Relaxed crystal structures

Mn5Ga (C2/m), relaxed in r2SCAN:
{"group": "C2/m", "cell": {"a": 9.217, "b": 4.354, "c": 5.35, "beta": 125.19}, "sites": [["Ga", "2a", 0, 0, 0], ["Mn", "2c", 0, 0, 0.5], ["Mn", "4i", 0.3316, 0, 0.0075], ["Mn", "4i", 0.3346, 0, 0.5098]]}

Mn5Co3 (Cmmm), relaxed in OFR2:
{"group": "Cmmm", "cell": {"a": 7.066, "b": 7.023, "c": 3.485}, "sites": [["Mn", "2a", 0, 0, 0], ["Mn", "4e", 0.25, 0.25, 0], ["Mn", "4j", 0, 0.2536, 0.5], ["Co", "2b", 0.5, 0, 0], ["Co", "4h", 0.2528, 0, 0.5]]}
